Relaxed structures from a DFT study of P at the Σ3 (112)[1-10] symmetric tilt grain boundary in fcc Ir

They can include metastable forms and reference structures, such as a clean host or a free molecule. Learned potentials proposed many of the starting structures, and made any amorphous part.

A periodic cell (128 Ir and 1 P atoms), relaxed in r2SCAN with the first 16 atoms held:
129
Lattice="5.4376 6.6597 0 -5.4376 6.6597 0 0 0 25.5687" pbc="T T T"
Ir -0.68 1.606 0.54
Ir -3.399 8.266 0.54
Ir -0.68 8.266 0.54
Ir 2.039 8.266 0.54
Ir -4.758 6.097 1.374
Ir -2.039 6.097 1.374
Ir 0.68 6.098 1.374
Ir 3.399 6.097 1.374
Ir -2.039 2.767 24.195
Ir 0.68 2.768 24.195
Ir -2.039 9.427 24.195
Ir 0.68 9.427 24.195
Ir -3.399 4.936 25.029
Ir -0.68 4.936 25.029
Ir 2.039 4.936 25.029
Ir -0.68 11.596 25.029
Ir -0.68 3.862 1.999
Ir 2.038 3.861 2
Ir -0.68 10.522 1.999
Ir 2.039 10.522 1.997
Ir 0.682 1.668 2.829
Ir -2.037 8.328 2.83
Ir 0.681 8.327 2.832
Ir 3.401 8.327 2.831
Ir -3.4 6.099 3.68
Ir -0.68 6.098 3.682
Ir 2.037 6.098 3.683
Ir 4.756 6.098 3.682
Ir -2.04 3.881 4.372
Ir 0.679 3.881 4.378
Ir -2.041 10.542 4.378
Ir 0.678 10.541 4.373
Ir -0.681 1.671 5.198
Ir -3.4 8.333 5.2
Ir -0.682 8.331 5.198
Ir 2.038 8.331 5.195
Ir -4.75 6.115 5.993
Ir -2.05 6.114 5.993
Ir 0.675 6.121 6.005
Ir 3.4 6.121 6.005
Ir -0.683 3.884 6.723
Ir 2.037 3.884 6.725
Ir -0.681 10.544 6.723
Ir 2.037 10.546 6.717
Ir 0.677 1.674 7.547
Ir -2.042 8.332 7.546
Ir 0.679 8.336 7.545
Ir 3.394 8.336 7.546
Ir -0.695 6.126 8.314
Ir 2.036 6.126 8.318
Ir 4.768 6.126 8.314
Ir -3.401 6.122 8.35
Ir -2.046 3.905 9.055
Ir 0.675 3.907 9.055
Ir -2.039 10.567 9.055
Ir 0.681 10.566 9.056
Ir -0.669 1.681 9.899
Ir -3.405 8.316 9.923
Ir -0.701 8.339 9.899
Ir 2.033 8.377 9.889
Ir -4.759 6.138 10.746
Ir -2.045 6.138 10.747
Ir 0.6 6.09 10.671
Ir 3.47 6.091 10.671
Ir 2.035 3.841 11.384
Ir -0.712 3.887 11.373
Ir -0.656 10.547 11.373
Ir 2.035 10.593 11.389
Ir 0.67 1.722 12.238
Ir -2.037 8.381 12.238
P 2.035 6.494 12.316
Ir 0.646 8.453 12.285
Ir 3.424 8.452 12.283
Ir 0.605 4.974 13.348
Ir 3.465 4.974 13.348
Ir -2.046 5.051 13.334
Ir 0.677 11.71 13.334
Ir -3.402 7.231 14.167
Ir -0.706 7.232 14.201
Ir 4.777 7.232 14.201
Ir 2.036 7.353 14.34
Ir -2.02 2.832 14.834
Ir 0.686 2.788 14.837
Ir -2.052 9.447 14.838
Ir 0.655 9.492 14.833
Ir -3.402 5.015 15.652
Ir -0.682 5.005 15.664
Ir 2.035 4.987 15.701
Ir -0.685 11.665 15.664
Ir -4.759 7.227 16.516
Ir -2.043 7.226 16.516
Ir 0.658 7.224 16.547
Ir 3.415 7.225 16.547
Ir -0.68 2.791 17.22
Ir 2.037 2.78 17.218
Ir -0.683 9.45 17.219
Ir 2.037 9.456 17.214
Ir -2.045 4.998 18.028
Ir 0.673 5 18.032
Ir 3.401 5 18.032
Ir 0.681 11.659 18.029
Ir -3.401 7.21 18.849
Ir -0.692 7.215 18.86
Ir 2.037 7.213 18.855
Ir 4.765 7.215 18.861
Ir -2.041 2.789 19.556
Ir 0.679 2.788 19.559
Ir -2.042 9.447 19.56
Ir 0.678 9.449 19.556
Ir -3.401 4.998 20.38
Ir -0.683 5 20.374
Ir 2.037 5.001 20.373
Ir -0.681 11.659 20.374
Ir -4.756 7.21 21.201
Ir -2.043 7.21 21.201
Ir 0.677 7.212 21.195
Ir 3.398 7.212 21.196
Ir -0.681 2.767 21.884
Ir 2.038 2.768 21.886
Ir -0.681 9.426 21.884
Ir 2.038 9.424 21.884
Ir -2.039 4.995 22.741
Ir 0.679 4.996 22.738
Ir 3.399 4.996 22.738
Ir 0.68 11.655 22.741
Ir -3.4 7.19 23.578
Ir -0.681 7.191 23.574
Ir 2.038 7.192 23.572
Ir 4.757 7.191 23.574

A periodic cell (127 Ir and 1 P atoms), relaxed in r2SCAN with the first 16 atoms held:
128
Lattice="5.4376 6.6597 0 -5.4376 6.6597 0 0 0 25.5687" pbc="T T T"
Ir -0.68 1.606 0.54
Ir -3.399 8.266 0.54
Ir -0.68 8.266 0.54
Ir 2.039 8.266 0.54
Ir -4.758 6.097 1.374
Ir -2.039 6.097 1.374
Ir 0.68 6.098 1.374
Ir 3.399 6.097 1.374
Ir -2.039 2.767 24.195
Ir 0.68 2.768 24.195
Ir -2.039 9.427 24.195
Ir 0.68 9.427 24.195
Ir -3.399 4.936 25.029
Ir -0.68 4.936 25.029
Ir 2.039 4.936 25.029
Ir -0.68 11.596 25.029
Ir -0.679 3.857 2.013
Ir 2.04 3.857 2.011
Ir -0.681 10.518 2.012
Ir 2.038 10.517 2.014
Ir 0.682 1.656 2.843
Ir -2.038 8.315 2.842
Ir 0.681 8.316 2.843
Ir 3.4 8.318 2.845
Ir -3.399 6.084 3.697
Ir -0.682 6.085 3.698
Ir 2.039 6.086 3.698
Ir 4.756 6.086 3.698
Ir -2.04 3.866 4.398
Ir 0.679 3.868 4.395
Ir -2.04 10.525 4.394
Ir 0.678 10.527 4.395
Ir -0.675 1.652 5.223
Ir -3.396 8.313 5.217
Ir -0.685 8.314 5.217
Ir 2.031 8.312 5.223
Ir -4.761 6.095 6.032
Ir -2.041 6.099 6.038
Ir 0.679 6.095 6.033
Ir 3.397 6.095 6.035
Ir -0.68 3.863 6.747
Ir 2.036 10.523 6.747
Ir 2.039 3.86 6.756
Ir -0.684 10.519 6.756
Ir 0.674 1.642 7.566
Ir -2.042 8.307 7.574
Ir 0.68 8.303 7.568
Ir 3.396 8.304 7.554
Ir -3.398 6.088 8.384
Ir -0.686 6.09 8.385
Ir 2.036 6.092 8.388
Ir 4.756 6.092 8.387
Ir -2.042 3.862 9.077
Ir 0.681 3.869 9.086
Ir -2.042 10.529 9.115
Ir 0.673 10.529 9.086
Ir -0.688 1.656 9.931
Ir 2.038 8.315 9.93
Ir -3.419 8.299 9.957
Ir -0.671 8.299 9.96
Ir -4.775 6.101 10.776
Ir -2.043 6.109 10.779
Ir 0.69 6.101 10.775
Ir 3.395 6.107 10.773
Ir -0.677 3.881 11.407
Ir 2.047 3.866 11.432
Ir -0.694 10.525 11.432
Ir 2.03 10.54 11.406
Ir 0.616 1.728 12.232
P -2.04 7.939 12.174
Ir 0.739 8.387 12.232
Ir 3.396 8.371 12.247
Ir 3.395 5.048 13.337
Ir -2.043 5.055 13.322
Ir 0.682 5.067 13.326
Ir 0.67 11.728 13.326
Ir -3.375 7.291 14.089
Ir -0.708 7.291 14.089
Ir 2.023 7.229 14.168
Ir 4.767 7.229 14.168
Ir -2.041 2.818 14.795
Ir 0.68 2.816 14.781
Ir 0.676 9.476 14.781
Ir -2.041 9.505 14.898
Ir -3.397 5.025 15.624
Ir -0.69 5.025 15.625
Ir 2.025 5.021 15.635
Ir -0.673 11.681 15.635
Ir -4.759 7.246 16.481
Ir 0.676 7.246 16.481
Ir 3.396 7.247 16.479
Ir -2.041 7.258 16.46
Ir -0.683 2.807 17.176
Ir 2.031 2.799 17.198
Ir -0.676 9.459 17.198
Ir 2.038 9.466 17.176
Ir -2.041 5.015 17.998
Ir 0.674 5.011 18.005
Ir 3.397 5.013 18.006
Ir 0.682 11.672 18.005
Ir -3.398 7.221 18.818
Ir -0.684 7.221 18.818
Ir 2.034 7.225 18.813
Ir 4.759 7.225 18.813
Ir -2.04 2.796 19.533
Ir 0.677 2.797 19.533
Ir -2.04 9.457 19.539
Ir 0.68 9.457 19.533
Ir -3.4 5.006 20.352
Ir -0.682 5.006 20.352
Ir 2.037 5.008 20.355
Ir -0.682 11.668 20.355
Ir -4.758 7.217 21.17
Ir -2.04 7.216 21.176
Ir 0.678 7.217 21.169
Ir 3.397 7.218 21.163
Ir -0.683 2.771 21.874
Ir 2.037 2.772 21.871
Ir -0.679 9.432 21.871
Ir 2.04 9.431 21.873
Ir -2.039 4.999 22.727
Ir 0.68 4.997 22.728
Ir 3.399 5 22.727
Ir 0.68 11.656 22.728
Ir -3.4 7.193 23.558
Ir -0.68 7.193 23.558
Ir 2.038 7.194 23.556
Ir 4.758 7.194 23.556

A periodic cell (127 Ir and 1 P atoms), relaxed in r2SCAN with the first 16 atoms held:
128
Lattice="5.4376 6.6597 0 -5.4376 6.6597 0 0 0 25.5687" pbc="T T T"
Ir -0.68 1.606 0.54
Ir -3.399 8.266 0.54
Ir -0.68 8.266 0.54
Ir 2.039 8.266 0.54
Ir -4.758 6.097 1.374
Ir -2.039 6.097 1.374
Ir 0.68 6.098 1.374
Ir 3.399 6.097 1.374
Ir -2.039 2.767 24.195
Ir 0.68 2.768 24.195
Ir -2.039 9.427 24.195
Ir 0.68 9.427 24.195
Ir -3.399 4.936 25.029
Ir -0.68 4.936 25.029
Ir 2.039 4.936 25.029
Ir -0.68 11.596 25.029
Ir -0.68 3.864 2.003
Ir 2.038 3.863 2.003
Ir -0.679 10.524 2.003
Ir 2.04 10.523 2.006
Ir 0.682 1.671 2.836
Ir -2.035 8.327 2.834
Ir 0.684 8.33 2.835
Ir 3.401 8.324 2.836
Ir -3.403 6.105 3.701
Ir -0.675 6.105 3.702
Ir 2.041 6.104 3.691
Ir 4.755 6.104 3.69
Ir -2.04 3.885 4.383
Ir 0.68 3.887 4.378
Ir -2.039 10.549 4.386
Ir 0.68 10.548 4.382
Ir -0.681 1.678 5.21
Ir -3.398 8.342 5.203
Ir -0.678 8.343 5.205
Ir 2.04 8.338 5.215
Ir -4.751 6.132 6.017
Ir -2.031 6.139 6.024
Ir 0.678 6.127 6.021
Ir 3.396 6.131 6.031
Ir -0.681 3.898 6.725
Ir 2.042 3.898 6.729
Ir -0.687 10.559 6.727
Ir 2.036 10.558 6.736
Ir 0.674 1.688 7.56
Ir -2.042 8.344 7.56
Ir 0.679 8.345 7.561
Ir 3.394 8.334 7.577
Ir -3.405 6.145 8.358
Ir -0.677 6.143 8.37
Ir 2.053 6.13 8.399
Ir 4.75 6.122 8.364
Ir -2.04 3.926 9.063
Ir 0.69 3.939 9.064
Ir -2.043 10.601 9.067
Ir 0.664 10.589 9.063
Ir -0.685 1.732 9.894
Ir -0.685 8.343 9.923
Ir 2.028 8.335 9.92
Ir -3.393 8.37 9.915
Ir -4.785 6.158 10.736
Ir -2.041 6.165 10.767
Ir 0.686 6.162 10.751
Ir 2.018 3.932 11.362
Ir -0.684 3.953 11.375
Ir -0.693 10.541 11.368
Ir 2.034 10.586 11.363
P 4.296 6.48 12.006
Ir -2.045 8.418 12.23
Ir 0.678 8.411 12.227
Ir 0.723 1.817 12.252
Ir 3.369 8.507 12.266
Ir -2.054 5.03 13.326
Ir 0.675 5.03 13.317
Ir 0.698 11.652 13.336
Ir 3.334 4.956 13.351
Ir -0.686 7.205 14.143
Ir -3.388 7.205 14.158
Ir 2.009 7.204 14.157
Ir 4.764 7.252 14.176
Ir -2.049 2.786 14.823
Ir 0.682 2.78 14.809
Ir -2.036 9.402 14.844
Ir 0.673 9.434 14.801
Ir -3.409 4.977 15.636
Ir -0.685 4.981 15.632
Ir 2.032 4.973 15.645
Ir -0.684 11.617 15.669
Ir -4.755 7.2 16.491
Ir -2.042 7.196 16.489
Ir 0.677 7.201 16.483
Ir 3.393 7.204 16.483
Ir -0.682 2.766 17.194
Ir 2.034 2.763 17.199
Ir -0.682 9.418 17.199
Ir 2.036 9.424 17.195
Ir -2.042 4.978 18.009
Ir 0.671 4.976 18.013
Ir 3.391 4.981 18.01
Ir 0.677 11.639 18.012
Ir -3.398 7.195 18.83
Ir -0.682 7.192 18.822
Ir 2.033 7.196 18.823
Ir 4.755 7.194 18.823
Ir -2.041 2.77 19.541
Ir 0.677 2.771 19.543
Ir -2.04 9.43 19.544
Ir 0.678 9.429 19.545
Ir -3.402 4.984 20.358
Ir -0.684 4.984 20.364
Ir 2.034 4.986 20.359
Ir -0.684 11.646 20.358
Ir -4.761 7.2 21.177
Ir -2.041 7.199 21.178
Ir 0.678 7.199 21.176
Ir 3.396 7.198 21.178
Ir -0.683 2.754 21.876
Ir 2.036 2.757 21.876
Ir -0.683 9.417 21.876
Ir 2.038 9.416 21.876
Ir -2.039 4.989 22.732
Ir 0.679 4.989 22.731
Ir 3.398 4.99 22.73
Ir 0.68 11.649 22.73
Ir -3.401 7.189 23.562
Ir -0.681 7.189 23.563
Ir 2.038 7.188 23.561
Ir 4.756 7.189 23.562

A periodic cell (127 Ir and 1 P atoms), relaxed in r2SCAN with the first 16 atoms held:
128
Lattice="5.4376 6.6597 0 -5.4376 6.6597 0 0 0 25.5687" pbc="T T T"
Ir -0.68 1.606 0.54
Ir -3.399 8.266 0.54
Ir -0.68 8.266 0.54
Ir 2.039 8.266 0.54
Ir -4.758 6.097 1.374
Ir -2.039 6.097 1.374
Ir 0.68 6.098 1.374
Ir 3.399 6.097 1.374
Ir -2.039 2.767 24.195
Ir 0.68 2.768 24.195
Ir -2.039 9.427 24.195
Ir 0.68 9.427 24.195
Ir -3.399 4.936 25.029
Ir -0.68 4.936 25.029
Ir 2.039 4.936 25.029
Ir -0.68 11.596 25.029
Ir -0.68 3.863 2.025
Ir 2.039 3.862 2.019
Ir -0.681 10.523 2.012
Ir 2.038 10.522 2.018
Ir 0.681 1.664 2.843
Ir -2.037 8.323 2.843
Ir 0.681 8.323 2.843
Ir 3.4 8.324 2.844
Ir -3.402 6.098 3.702
Ir -0.681 6.095 3.699
Ir 2.039 6.098 3.703
Ir 4.757 6.092 3.704
Ir -2.046 3.881 4.41
Ir 0.684 3.881 4.41
Ir -2.039 10.537 4.4
Ir 0.676 10.537 4.401
Ir -0.682 1.669 5.219
Ir -3.401 8.327 5.218
Ir -0.682 8.33 5.226
Ir 2.037 8.327 5.218
Ir -4.76 6.115 6.044
Ir -2.043 6.119 6.037
Ir 0.679 6.119 6.037
Ir 3.397 6.115 6.044
Ir -0.683 3.895 6.759
Ir 2.038 3.886 6.755
Ir -0.682 10.541 6.769
Ir 2.035 10.546 6.755
Ir 0.678 1.671 7.57
Ir -2.042 8.338 7.57
Ir 0.676 8.339 7.57
Ir 3.393 8.331 7.57
Ir -3.4 6.12 8.395
Ir -0.683 6.116 8.393
Ir 2.034 6.12 8.396
Ir 4.755 6.1 8.394
Ir -2.04 3.9 9.078
Ir 0.674 3.901 9.078
Ir -2.029 10.554 9.166
Ir 0.661 10.556 9.169
Ir -0.686 1.664 9.941
Ir -3.395 8.34 9.944
Ir -0.685 8.306 9.918
Ir 2.024 8.339 9.944
Ir -4.753 6.121 10.779
Ir 3.388 6.121 10.778
Ir -2.04 6.158 10.799
Ir 0.674 6.159 10.798
Ir -0.683 3.909 11.411
Ir 1.938 3.878 11.403
Ir 2.134 10.538 11.405
P -0.679 10.828 11.41
Ir 0.665 1.722 12.245
Ir 3.404 8.381 12.246
Ir -2.038 8.477 12.22
Ir 0.668 8.477 12.219
Ir 3.408 4.995 13.274
Ir -2.05 5.054 13.331
Ir 0.681 5.053 13.331
Ir 0.662 11.656 13.276
Ir -3.387 7.214 14.127
Ir -0.683 7.227 14.116
Ir 2.021 7.213 14.127
Ir 4.754 7.182 14.136
Ir -2.039 2.784 14.788
Ir 0.673 2.784 14.787
Ir -2.045 9.429 14.804
Ir 0.68 9.429 14.804
Ir -3.399 4.983 15.622
Ir -0.684 4.988 15.62
Ir 2.031 4.983 15.621
Ir -0.684 11.633 15.603
Ir -4.756 7.208 16.457
Ir -2.041 7.215 16.47
Ir 0.676 7.215 16.469
Ir 3.391 7.208 16.456
Ir -0.683 2.767 17.169
Ir 2.034 2.768 17.177
Ir -0.682 9.431 17.175
Ir 2.038 9.427 17.177
Ir -2.045 4.983 17.988
Ir 0.682 4.983 17.988
Ir 3.4 4.982 17.989
Ir 0.675 11.642 17.988
Ir -3.402 7.197 18.808
Ir -0.682 7.197 18.811
Ir 2.037 7.197 18.808
Ir 4.755 7.197 18.801
Ir -2.039 2.773 19.529
Ir 0.676 2.773 19.529
Ir -2.042 9.434 19.529
Ir 0.679 9.435 19.529
Ir -3.401 4.988 20.346
Ir -0.682 4.988 20.338
Ir 2.037 4.988 20.346
Ir -0.682 11.648 20.345
Ir -4.759 7.201 21.163
Ir -2.04 7.201 21.163
Ir 0.678 7.201 21.163
Ir 3.396 7.201 21.163
Ir -0.681 2.759 21.867
Ir 2.037 2.759 21.868
Ir -0.682 9.418 21.868
Ir 2.038 9.418 21.868
Ir -2.039 4.989 22.725
Ir 0.681 4.99 22.724
Ir 3.399 4.99 22.723
Ir 0.681 11.649 22.723
Ir -3.4 7.19 23.553
Ir -0.681 7.189 23.554
Ir 2.04 7.19 23.554
Ir 4.757 7.189 23.553

A periodic cell (127 Ir and 1 P atoms), relaxed in r2SCAN with the first 16 atoms held:
128
Lattice="5.4376 6.6597 0 -5.4376 6.6597 0 0 0 25.5687" pbc="T T T"
Ir -0.68 1.606 0.54
Ir -3.399 8.266 0.54
Ir -0.68 8.266 0.54
Ir 2.039 8.266 0.54
Ir -4.758 6.097 1.374
Ir -2.039 6.097 1.374
Ir 0.68 6.098 1.374
Ir 3.399 6.097 1.374
Ir -2.039 2.767 24.195
Ir 0.68 2.768 24.195
Ir -2.039 9.427 24.195
Ir 0.68 9.427 24.195
Ir -3.399 4.936 25.029
Ir -0.68 4.936 25.029
Ir 2.039 4.936 25.029
Ir -0.68 11.596 25.029
Ir -0.679 3.862 2.008
Ir 2.039 3.861 2.005
Ir -0.68 10.52 2.006
Ir 2.036 10.522 2.011
Ir 0.681 1.66 2.84
Ir -2.037 8.327 2.844
Ir 0.68 8.32 2.841
Ir 3.399 8.329 2.844
Ir -3.4 6.106 3.701
Ir -0.681 6.105 3.701
Ir 2.037 6.098 3.704
Ir 4.756 6.097 3.704
Ir -2.041 3.888 4.396
Ir 0.666 3.881 4.368
Ir -2.041 10.541 4.386
Ir 0.69 10.542 4.371
Ir -0.679 1.668 5.22
Ir -3.4 8.335 5.219
Ir -0.683 8.337 5.221
Ir 2.034 8.328 5.221
Ir -4.752 6.123 6.039
Ir -2.041 6.12 6.04
Ir 0.669 6.124 6.038
Ir 3.397 6.113 6.034
Ir -0.683 3.881 6.739
Ir 2.017 3.882 6.747
Ir 2.038 10.541 6.74
Ir -0.666 10.543 6.755
Ir 0.683 1.675 7.575
Ir 0.672 8.336 7.576
Ir 3.396 8.324 7.572
Ir -2.042 8.37 7.63
Ir -3.403 6.122 8.389
Ir -0.679 6.125 8.388
Ir 2.051 6.094 8.417
Ir 4.742 6.09 8.417
P -2.053 10.674 8.749
Ir -2.039 3.899 9.082
Ir 0.644 3.895 9.096
Ir 0.721 10.556 9.097
Ir -0.688 1.668 9.953
Ir -3.419 8.307 9.961
Ir -0.669 8.305 9.961
Ir 2.039 8.328 9.953
Ir -4.772 6.13 10.788
Ir -2.041 6.131 10.776
Ir 0.688 6.13 10.79
Ir 3.397 6.17 10.836
Ir -0.68 3.892 11.411
Ir 2.057 3.912 11.367
Ir -0.705 10.572 11.359
Ir 2.036 10.551 11.412
Ir 0.677 1.736 12.25
Ir -2.042 8.403 12.233
Ir 0.678 8.396 12.25
Ir 3.396 8.403 12.255
Ir 0.683 5.038 13.313
Ir 3.396 5.048 13.318
Ir -2.043 5.052 13.322
Ir 0.668 11.695 13.312
Ir -3.406 7.21 14.148
Ir -0.678 7.211 14.148
Ir 2.038 7.216 14.156
Ir 4.753 7.216 14.156
Ir -2.041 2.794 14.793
Ir 0.679 2.791 14.797
Ir -2.042 9.447 14.789
Ir 0.675 9.45 14.797
Ir -3.405 4.989 15.619
Ir -0.681 4.99 15.619
Ir 2.036 4.987 15.623
Ir -0.684 11.646 15.623
Ir -4.759 7.218 16.477
Ir -2.041 7.216 16.476
Ir 0.678 7.218 16.477
Ir 3.397 7.218 16.478
Ir -0.682 2.776 17.179
Ir 2.037 2.774 17.178
Ir -0.683 9.433 17.178
Ir 2.037 9.436 17.179
Ir -2.04 4.988 17.998
Ir 0.678 4.988 17.997
Ir 3.397 4.989 17.997
Ir 0.679 11.648 17.997
Ir -3.401 7.201 18.816
Ir -0.682 7.201 18.815
Ir 2.037 7.202 18.816
Ir 4.756 7.202 18.816
Ir -2.041 2.779 19.532
Ir 0.679 2.778 19.533
Ir -2.041 9.438 19.532
Ir 0.678 9.438 19.533
Ir -3.401 4.992 20.35
Ir -0.681 4.992 20.35
Ir 2.038 4.992 20.35
Ir -0.682 11.652 20.35
Ir -4.759 7.205 21.17
Ir -2.04 7.204 21.171
Ir 0.678 7.205 21.17
Ir 3.397 7.205 21.171
Ir -0.681 2.762 21.87
Ir 2.038 2.762 21.87
Ir -0.681 9.421 21.87
Ir 2.038 9.421 21.87
Ir -2.039 4.992 22.727
Ir 0.681 4.992 22.726
Ir 3.4 4.991 22.726
Ir 0.681 11.651 22.726
Ir -3.4 7.19 23.557
Ir -0.68 7.189 23.558
Ir 2.039 7.19 23.558
Ir 4.757 7.19 23.557

A periodic cell (127 Ir and 1 P atoms), relaxed in r2SCAN with the first 16 atoms held:
128
Lattice="5.4376 6.6597 0 -5.4376 6.6597 0 0 0 25.5687" pbc="T T T"
Ir -0.68 1.606 0.54
Ir -3.399 8.266 0.54
Ir -0.68 8.266 0.54
Ir 2.039 8.266 0.54
Ir -4.758 6.097 1.374
Ir -2.039 6.097 1.374
Ir 0.68 6.098 1.374
Ir 3.399 6.097 1.374
Ir -2.039 2.767 24.195
Ir 0.68 2.768 24.195
Ir -2.039 9.427 24.195
Ir 0.68 9.427 24.195
Ir -3.399 4.936 25.029
Ir -0.68 4.936 25.029
Ir 2.039 4.936 25.029
Ir -0.68 11.596 25.029
Ir -0.681 3.861 2.003
Ir 2.036 3.863 2.005
Ir -0.681 10.52 2.001
Ir 2.038 10.523 2.005
Ir 0.686 1.666 2.846
Ir -2.037 8.327 2.837
Ir 0.679 8.328 2.837
Ir 3.394 8.325 2.845
Ir -3.402 6.1 3.693
Ir -0.682 6.104 3.696
Ir 2.037 6.101 3.694
Ir 4.756 6.104 3.698
Ir -2.039 3.888 4.379
Ir 0.675 3.888 4.379
Ir -2.041 10.545 4.39
Ir 0.677 10.545 4.39
Ir -0.683 1.69 5.221
Ir -3.404 8.335 5.207
Ir -0.683 8.336 5.214
Ir 2.038 8.335 5.207
Ir -4.761 6.125 6.028
Ir -2.04 6.127 6.023
Ir 0.674 6.128 6.023
Ir 3.395 6.126 6.029
Ir -0.683 3.891 6.744
Ir 2.032 3.891 6.733
Ir 2.039 10.551 6.733
Ir -0.684 10.541 6.753
Ir 0.677 1.683 7.564
Ir -2.046 8.339 7.568
Ir 0.679 8.339 7.567
Ir 3.392 8.343 7.565
Ir -3.387 6.146 8.367
Ir 2.019 6.146 8.369
Ir 4.754 6.125 8.39
Ir -0.685 6.156 8.37
Ir -2.043 3.918 9.076
Ir 0.674 3.919 9.076
Ir -2.059 10.57 9.054
Ir 0.69 10.57 9.055
Ir -3.423 8.348 9.921
Ir 2.046 8.347 9.92
Ir -0.688 1.669 9.951
P -0.687 8.083 10.552
Ir -2.06 6.137 10.742
Ir 0.69 6.136 10.743
Ir -4.765 6.131 10.771
Ir 3.396 6.129 10.771
Ir -0.687 10.49 11.314
Ir -0.685 3.894 11.398
Ir 2.045 3.894 11.389
Ir 2.022 10.553 11.388
Ir 0.671 1.729 12.253
Ir -2.121 8.438 12.316
Ir 0.749 8.436 12.315
Ir 3.394 8.389 12.253
Ir -2.043 5.035 13.319
Ir 0.67 5.035 13.32
Ir 3.405 5.014 13.315
Ir 0.659 11.674 13.315
Ir 4.752 7.191 14.149
Ir -3.425 7.179 14.171
Ir -0.686 7.207 14.167
Ir 2.052 7.179 14.172
Ir -2.043 2.778 14.801
Ir 0.672 2.778 14.801
Ir -2.047 9.434 14.825
Ir 0.677 9.432 14.825
Ir -3.405 4.969 15.629
Ir -0.687 4.978 15.623
Ir 2.031 4.969 15.629
Ir -0.686 11.63 15.626
Ir -4.766 7.204 16.483
Ir -2.047 7.204 16.486
Ir 0.678 7.204 16.486
Ir 3.397 7.203 16.482
Ir -0.685 2.763 17.186
Ir 2.033 2.761 17.188
Ir -0.685 9.418 17.2
Ir 2.035 9.42 17.188
Ir -2.044 4.976 18
Ir 0.677 4.976 18
Ir 3.395 4.976 18.004
Ir 0.675 11.636 18.003
Ir -3.406 7.192 18.821
Ir -0.684 7.191 18.821
Ir 2.038 7.192 18.821
Ir 4.753 7.191 18.823
Ir -2.041 2.77 19.538
Ir 0.675 2.77 19.539
Ir -2.045 9.428 19.54
Ir 0.678 9.429 19.54
Ir -3.401 4.984 20.355
Ir -0.683 4.984 20.352
Ir 2.035 4.984 20.356
Ir -0.683 11.644 20.355
Ir -4.76 7.198 21.175
Ir -2.042 7.199 21.174
Ir 0.677 7.199 21.174
Ir 3.395 7.199 21.175
Ir -0.682 2.756 21.875
Ir 2.035 2.756 21.874
Ir -0.682 9.416 21.873
Ir 2.038 9.416 21.874
Ir -2.04 4.988 22.728
Ir 0.68 4.989 22.728
Ir 3.398 4.989 22.729
Ir 0.679 11.648 22.728
Ir -3.4 7.188 23.559
Ir -0.681 7.188 23.56
Ir 2.037 7.187 23.56
Ir 4.756 7.188 23.56
